Relaxed surfaces of Mg2AsN3 (Cmc21)

Miller indices refer to the conventional cell with roughly a = 10.0 Å, b = 5.8 Å, c = 5.1 Å. A slab's termination, or an adsorbate's site, needn't be the most stable one. Unless it was free, the lattice is the bulk crystal's, which may come from another functional.

A (110) slab (10 As, 20 Mg and 30 N atoms), relaxed in r2SCAN with the first 22 atoms held:
60
Lattice="5.0365 0 0 0 5.736 0 0 0 37.8651" pbc="T T F"
N 2.066 3.892 14.154
N 2.066 0.725 15.64
Mg 5.019 0.941 15.597
As 2.503 4.759 15.618
N 4.351 4.661 15.787
N 1.833 3.899 17.105
Mg 2.501 1.882 17.296
N 4.585 2.099 17.253
As 5.022 3.801 17.275
N 4.585 4.668 18.739
Mg 5.019 0.945 18.917
Mg 2.501 4.739 18.948
N 2.066 1.016 19.126
As 2.503 1.883 20.59
N 2.066 3.584 20.612
Mg 5.019 3.801 20.569
N 4.351 1.784 20.76
N 1.833 1.022 22.078
As 5.022 0.924 22.247
N 4.585 4.959 22.226
Mg 2.501 4.742 22.268
N 4.585 1.791 23.711
N 1.843 3.909 7.234
N 4.579 2.066 7.308
Mg 2.571 2.03 7.383
As 0.209 3.618 7.625
N 4.555 4.673 8.839
Mg 5.036 0.913 8.944
Mg 2.512 4.769 8.976
N 2.074 1.043 9.15
As 2.501 1.903 10.628
N 2.061 3.603 10.674
Mg 5.012 3.806 10.675
N 4.351 1.787 10.801
N 1.829 1.034 12.116
As 5.018 0.94 12.297
Mg 2.498 4.76 12.324
N 4.579 4.977 12.3
N 4.586 1.811 13.762
Mg 2.499 1.878 13.967
Mg 5.019 3.82 13.952
Mg 2.501 1.863 23.913
Mg 5.017 3.805 23.898
N 2.068 3.872 24.104
Mg 5.016 0.923 25.541
N 2.06 0.706 25.565
As 2.5 4.743 25.568
N 4.348 4.649 25.749
N 1.832 3.896 27.065
Mg 2.494 1.877 27.19
N 4.579 2.08 27.191
As 5.019 3.78 27.237
N 4.592 4.64 28.715
Mg 5.03 0.914 28.889
Mg 2.518 4.77 28.921
N 2.036 1.011 29.027
As 2.727 2.065 30.24
Mg 0.053 3.653 30.482
N 4.361 1.774 30.631
N 2.061 3.617 30.557
